Relaxed surfaces of Sc2TeSe (R3m)

Miller indices refer to the conventional cell with roughly a = 3.9 Å, c = 20.7 Å. A slab's termination, or an adsorbate's site, needn't be the most stable one. Unless it was free, the lattice is the bulk crystal's, which may come from another functional.

A (02-21) slab (14 Sc, 7 Se and 7 Te atoms), relaxed in r2SCAN+rVV10 with the first 10 atoms held:
28
Lattice="3.881 0 0 -1.9405 13.7848 0 0 0 26.9105" pbc="T T F"
Sc 0 6.482 11.762
Sc 0 10.34 12.076
Te 1.94 1.443 12.475
Se 1.94 4.948 12.761
Sc 1.94 13.238 13.437
Sc 0 3.311 13.751
Te 0 8.199 14.15
Se 0 11.704 14.436
Sc 1.94 6.209 15.112
Sc 1.94 10.067 15.426
Te 0 8.857 7.383
Sc 1.94 7.006 8.56
Sc 1.94 10.452 8.902
Te 0 1.684 8.96
Se 0 5.275 9.296
Sc 0 13.608 10.062
Sc 1.94 3.566 10.33
Te 1.94 8.472 10.937
Se 1.94 12.025 11.075
Te 0 1.14 15.983
Se 0 4.69 15.996
Sc 0 12.848 16.721
Sc 1.94 3.149 16.894
Te 1.94 7.789 17.687
Se 1.94 11.586 17.985
Sc 0 9.843 18.236
Sc 0 5.608 18.403
Se 1.94 4.127 19.328

A (10-11) slab (10 Sc, 5 Se and 5 Te atoms), relaxed in r2SCAN+rVV10 with the first 9 atoms held:
20
Lattice="3.881 0 0 -1.9405 6.9603 0 0 0 30.9199" pbc="T T F"
Sc 1.94 0.54 12.18
Se 1.94 6.252 13.518
Te 1.94 2.781 14.084
Sc 0 4.902 14.874
Sc 0 1.081 15.497
Se 0 6.793 16.835
Te 0 3.322 17.402
Sc 1.94 5.443 18.191
Sc 1.94 1.622 18.814
Te 1.94 1.834 7.297
Sc 0 3.729 8.41
Sc 0 0.205 8.778
Se 0 5.804 10.114
Te 0 2.265 10.838
Sc 1.94 4.439 11.532
Se 0 0.355 20.049
Te 1.94 3.816 20.939
Sc 0 6.018 21.279
Sc 0 1.862 22.145
Se 1.94 0.619 23.382

A (02-21) slab (14 Sc, 7 Se and 7 Te atoms), relaxed in r2SCAN+rVV10 with the first 10 atoms held:
28
Lattice="3.881 0 0 -1.9405 13.7848 0 0 0 26.9393" pbc="T T F"
Te 1.94 8.472 11.513
Se 1.94 11.977 11.799
Sc 0 6.482 12.475
Sc 0 10.34 12.789
Te 1.94 1.443 13.188
Se 1.94 4.948 13.474
Sc 1.94 13.238 14.15
Sc 0 3.311 14.464
Te 0 8.199 14.863
Se 0 11.704 15.149
Sc 1.94 13.644 7.812
Te 0 8.567 7.95
Se 0 12.061 8.376
Sc 1.94 6.874 9.242
Sc 1.94 10.475 9.381
Te 0 1.771 9.767
Se 0 5.219 10.05
Sc 0 13.511 10.741
Sc 1.94 3.609 11.166
Sc 1.94 6.251 15.814
Sc 1.94 10.058 16.288
Te 0 1.072 16.699
Se 0 4.815 16.902
Sc 1.94 3.12 17.238
Sc 0 12.764 17.462
Te 1.94 7.833 18.352
Se 1.94 11.584 18.839
Sc 0 9.771 18.98

A (10-10) slab (20 Sc, 10 Se and 10 Te atoms), relaxed in r2SCAN+rVV10 with the first 16 atoms held:
40
Lattice="3.881 0 0 0 20.6088 0 0 0 27.2238" pbc="T T F"
Sc 0 6.869 11.931
Sc 0 10.74 11.931
Te 0 15.644 11.931
Se 0 19.161 11.931
Te 1.94 1.904 13.052
Se 1.94 5.421 13.052
Sc 1.94 13.738 13.052
Sc 1.94 17.61 13.052
Sc 0 -0.001 14.172
Sc 0 3.87 14.172
Te 0 8.774 14.172
Se 0 12.291 14.172
Sc 1.94 6.869 15.292
Sc 1.94 10.74 15.292
Te 1.94 15.644 15.292
Se 1.94 19.161 15.292
Te 0 8.88 7.378
Te 1.94 15.769 8.409
Sc 1.94 7.128 8.699
Sc 1.94 10.607 8.745
Te 0 1.838 9.543
Se 0 5.46 9.573
Sc 0 13.902 9.601
Sc 0 17.488 9.811
Sc 1.94 3.839 10.742
Sc 1.94 0.067 10.794
Se 1.94 12.376 10.76
Te 1.94 8.794 10.941
Sc 0 17.653 16.218
Se 0 5.404 16.299
Sc 0 13.678 16.316
Te 0 1.803 16.669
Sc 1.94 3.933 17.32
Sc 1.94 20.311 17.588
Te 1.94 8.665 17.731
Se 1.94 12.501 17.674
Sc 0 10.772 18.079
Sc 0 6.538 18.609
Se 0 18.843 18.563
Se 1.94 5.137 19.653

A (10-14) slab (24 Sc, 12 Se and 12 Te atoms), relaxed in r2SCAN+rVV10 with the first 24 atoms held:
48
Lattice="7.762 0 0 0 8.2021 0 0 0 31.79" pbc="T T F"
Se 0 1.236 11.994
Se 3.881 1.236 11.994
Sc 0 3.672 13.08
Sc 3.881 3.672 13.08
Sc 1.94 0.549 13.78
Sc 5.821 0.549 13.78
Te 0 6.492 13.916
Te 3.881 6.492 13.916
Se 1.94 3.072 14.809
Se 5.821 3.072 14.809
Sc 1.94 5.508 15.895
Sc 5.821 5.508 15.895
Sc 0 2.385 16.595
Sc 3.881 2.385 16.595
Te 1.94 0.126 16.731
Te 5.821 0.126 16.731
Se 0 4.908 17.624
Se 3.881 4.908 17.624
Sc 0 7.345 18.71
Sc 3.881 7.345 18.71
Sc 1.94 4.221 19.41
Sc 5.821 4.221 19.41
Te 0 1.963 19.546
Te 3.881 1.963 19.546
Sc 0 7.835 7.786
Te 0 2.609 8.057
Te 3.881 3.067 8.096
Sc 1.673 5.017 8.376
Sc 6.089 5.017 8.376
Se 2.128 7.567 9.114
Se 5.634 7.567 9.114
Sc 1.97 1.819 10.142
Sc 5.792 1.819 10.142
Sc 0 6.896 10.941
Sc 3.881 6.908 11.029
Te 1.925 4.637 11.164
Te 5.837 4.637 11.164
Se 1.941 6.745 20.363
Se 5.821 6.745 20.363
Sc 1.965 0.933 21.589
Sc 5.797 0.933 21.589
Sc 0 5.916 21.94
Sc 3.881 6.074 22.014
Te 2.031 3.862 22.546
Te 5.731 3.862 22.546
Se 3.881 0.164 23.251
Se 0 8.187 23.26
Sc 0 2.462 23.74

A (10-10) slab (20 Sc, 10 Se and 10 Te atoms), relaxed in r2SCAN+rVV10 with the first 16 atoms held:
40
Lattice="3.881 0 0 0 20.6088 0 0 0 27.2238" pbc="T T F"
Sc 0 6.869 11.931
Sc 0 10.74 11.931
Te 0 15.644 11.931
Se 0 19.161 11.931
Te 1.94 1.904 13.052
Se 1.94 5.421 13.052
Sc 1.94 13.738 13.052
Sc 1.94 17.61 13.052
Sc 0 -0.001 14.172
Sc 0 3.87 14.172
Te 0 8.774 14.172
Se 0 12.291 14.172
Sc 1.94 6.869 15.292
Sc 1.94 10.74 15.292
Te 1.94 15.644 15.292
Se 1.94 19.161 15.292
Sc 0 20.478 7.792
Te 1.94 15.447 8.366
Se 1.94 18.958 8.509
Sc 1.94 6.814 8.86
Te 0 1.92 9.6
Sc 0 17.462 9.643
Se 0 5.336 9.651
Sc 0 13.867 9.792
Te 1.94 8.805 10.744
Se 1.94 12.279 10.726
Sc 1.94 20.593 10.748
Sc 1.94 3.872 10.873
Sc 0 13.769 16.405
Se 0 5.543 16.491
Te 0 1.811 16.572
Sc 0 17.618 16.559
Sc 1.94 3.884 16.965
Sc 1.94 20.405 17.512
Te 1.94 8.674 17.637
Se 1.94 12.413 17.62
Sc 0 10.671 17.994
Te 0 15.562 18.792
Se 0 19.342 18.984
Sc 1.94 17.544 19.259

A (11-29) slab (14 Sc, 7 Se and 7 Te atoms), relaxed in r2SCAN+rVV10 with the first 10 atoms held:
28
Lattice="6.722 0 0 -1.1203 9.0045 0 0 0 24.7182" pbc="T T F"
Sc 5.602 4.43 10.889
Te 0 1.676 11.098
Sc 4.481 7.972 11.347
Se 3.361 5.613 11.891
Sc 2.241 3.175 12.369
Te 3.361 0.421 12.578
Sc 1.12 6.717 12.827
Se 0 4.359 13.372
Sc 5.602 1.921 13.849
Te 5.602 8.171 14.059
Se 0.972 0.238 7.416
Te -0.075 4.31 7.987
Sc 5.589 6.971 8.216
Sc 5.654 1.429 8.543
Se 3.265 7.997 8.797
Te 3.35 2.966 9.518
Sc 2.096 5.627 9.532
Sc 2.248 0.251 9.787
Se 0.008 6.915 10.514
Sc 4.444 5.468 14.399
Se 3.266 3.152 14.812
Sc 2.396 0.649 15.298
Te 2.11 6.834 15.678
Sc 0.901 4.118 15.776
Sc 4.308 8.45 16.539
Se 0.253 1.66 16.602
Sc 4.652 2.68 16.903
Te 5.448 5.473 17.215

A (13-41) slab (22 Sc, 11 Se and 11 Te atoms), relaxed in r2SCAN+rVV10 with the first 18 atoms held:
44
Lattice="9.0739 0 0 -0.0557 10.6046 0 0 0 25.8532" pbc="T T F"
Sc 2.1 3.228 10.953
Te 5.813 6.424 11.175
Se 8.475 8.717 11.334
Sc 5.753 3.533 11.71
Sc 8.684 6.056 11.885
Te 3.323 9.252 12.106
Se 6.041 0.94 12.265
Sc 3.264 6.36 12.641
Sc 6.194 8.884 12.816
Te 0.888 1.475 13.037
Se 3.551 3.767 13.196
Sc 0.774 9.188 13.572
Sc 3.76 1.107 13.747
Te 7.472 4.303 13.969
Se 1.061 6.595 14.128
Sc 7.413 1.411 14.503
Sc 1.27 3.934 14.678
Te 4.983 7.13 14.9
Te 6.626 5.767 7.379
Te 3.933 8.561 8.162
Sc 6.573 3.042 8.276
Se 6.806 0.361 8.469
Sc 4.228 5.791 8.972
Sc 6.623 8.309 9.137
Te 1.65 0.78 9.187
Se 4.299 3.123 9.42
Sc 4.51 0.401 9.996
Sc 1.711 8.585 9.963
Te 8.321 3.609 10.29
Se 1.881 5.925 10.307
Sc 8.26 0.714 10.725
Se 7.668 9.419 14.96
Sc 4.888 4.258 15.341
Sc 7.892 6.745 15.518
Te 2.473 9.862 15.964
Se 5.242 1.762 16.091
Sc 5.369 9.757 16.111
Sc 2.312 7.003 16.303
Sc 2.627 1.98 16.822
Se 2.863 4.571 17.08
Sc 8.967 9.655 17.144
Te 8.801 1.869 17.377
Sc 0.292 4.606 17.601
Se 0.065 7.182 17.915

A (11-23) slab (14 Sc, 7 Se and 7 Te atoms), relaxed in r2SCAN+rVV10 with the first 10 atoms held:
28
Lattice="6.722 0 0 -1.1203 7.1384 0 0 0 27.5503" pbc="T T F"
Sc 5.602 5.028 11.578
Te 3.361 6.861 12.096
Sc 0 1.615 12.631
Se 4.481 3.107 13.052
Sc 2.241 4.5 13.446
Te 0 6.334 13.964
Sc 3.361 1.087 14.498
Se 1.12 2.58 14.92
Sc 5.602 3.973 15.313
Te 3.361 5.806 15.831
Se 0.866 4.517 7.473
Te 4.523 0.73 8.081
Sc 5.563 5.981 8.166
Sc -0.19 2.698 9.085
Se 4.33 4.108 9.332
Sc 2.186 5.592 9.575
Te 1.138 0.312 10.214
Sc 3.419 2.101 10.77
Se 1.155 3.667 11.198
Sc 0.001 0.555 16.4
Se 4.455 2.056 16.69
Sc 2.261 3.438 17.269
Te -0.004 5.247 17.768
Sc 3.436 0.06 18.181
Se 1.152 1.595 18.827
Sc 5.455 2.825 18.909
Sc 5.143 6.827 19.593
Te 3.311 4.69 19.827

A (12-35) slab (36 Sc, 18 Se and 18 Te atoms), relaxed in r2SCAN+rVV10 with the first 32 atoms held:
72
Lattice="10.2681 0 0 -1.4669 14.3769 0 0 0 25.826" pbc="T T F"
Sc 7.334 5.361 11.04
Sc 6.601 12.549 11.04
Sc 1.467 2.246 11.114
Se 9.535 3.754 11.092
Sc 0.733 9.434 11.114
Se 8.801 10.942 11.092
Te 3.667 0.3 11.27
Te 2.934 7.489 11.27
Sc 5.134 2.62 12.328
Se 2.934 4.128 12.306
Sc 0.733 5.735 12.254
Sc 4.401 9.808 12.328
Se 2.2 11.316 12.306
Sc 0 12.923 12.254
Te 7.334 0.675 12.484
Te 6.601 7.863 12.484
Sc 8.801 2.994 13.542
Se 6.601 4.502 13.52
Sc 4.401 6.109 13.468
Sc 8.068 10.183 13.542
Se 5.867 11.69 13.52
Sc 3.667 13.297 13.468
Te 0.733 1.049 13.698
Te 0 8.237 13.698
Se 0 4.876 14.734
Sc 8.068 6.483 14.682
Se -0.733 12.065 14.734
Sc 7.334 13.671 14.682
Sc 2.2 3.368 14.756
Sc 1.467 10.557 14.756
Te 4.401 1.423 14.912
Te 3.667 8.611 14.912
Te 1.412 13.683 7.342
Se 9.113 2.845 7.435
Te 2.102 6.536 7.397
Sc 0.891 1.301 7.829
Sc 0.077 8.526 7.85
Se 2.469 3.108 8.649
Te 5.991 6.781 8.606
Se 1.735 10.28 8.623
Te 5.221 13.944 8.643
Sc 4.447 1.36 8.83
Sc 0.292 4.611 8.774
Sc 3.718 8.549 8.832
Sc -0.391 11.804 8.841
Sc 8.086 1.883 9.765
Se 5.902 3.382 9.828
Sc 3.766 5.102 9.828
Se 5.196 10.556 9.813
Sc 3.027 12.272 9.833
Sc 7.373 9.026 9.855
Te 9.545 7.068 10.073
Te 8.804 14.28 10.065
Sc 5.857 3.812 15.864
Sc 1.369 6.854 15.858
Sc 5.135 10.968 15.853
Sc 0.649 14.065 15.938
Se 3.586 5.19 16.095
Se 2.885 12.365 16.057
Te 8.054 1.881 16.239
Te 7.33 9.019 16.238
Sc 5.34 7.018 16.638
Sc 4.622 14.2 16.633
Sc 9.677 4.201 17.097
Sc 8.962 11.282 17.113
Se 6.622 12.623 17.344
Se 7.323 5.445 17.401
Te 1.542 2.316 17.543
Te 0.882 9.31 17.552
Sc 9.837 0.22 17.803
Sc 9.13 7.349 17.767
Se 0.04 13.04 18.419

A (11-20) slab (14 Sc, 7 Se and 7 Te atoms), relaxed in r2SCAN+rVV10:
28
Lattice="6.722 0 0 2.2407 6.8696 0 0 0 26.5429" pbc="T T F"
Te 4.536 1.73 7.132
Se 4.41 5.485 7.332
Sc 0.044 0.057 7.737
Sc 6.338 3.834 7.891
Sc 3.411 0.001 9.309
Te 1.21 1.93 9.405
Sc 3.488 3.873 9.366
Se 7.872 5.384 9.424
Sc 0.009 0.012 11.324
Te 4.505 1.903 11.303
Sc 6.711 3.878 11.311
Se 4.496 5.463 11.348
Sc 3.379 0.042 13.271
Te 1.133 1.926 13.271
Sc 3.384 3.862 13.271
Se 7.849 5.435 13.271
Sc 0.009 0.012 15.218
Te 4.505 1.903 15.24
Sc 6.711 3.878 15.232
Se 4.496 5.463 15.195
Te 1.21 1.93 17.138
Se 7.872 5.384 17.119
Sc 3.411 0.001 17.234
Sc 3.488 3.873 17.177
Sc 6.338 3.834 18.652
Sc 0.044 0.057 18.806
Se 4.41 5.485 19.211
Te 4.536 1.73 19.411
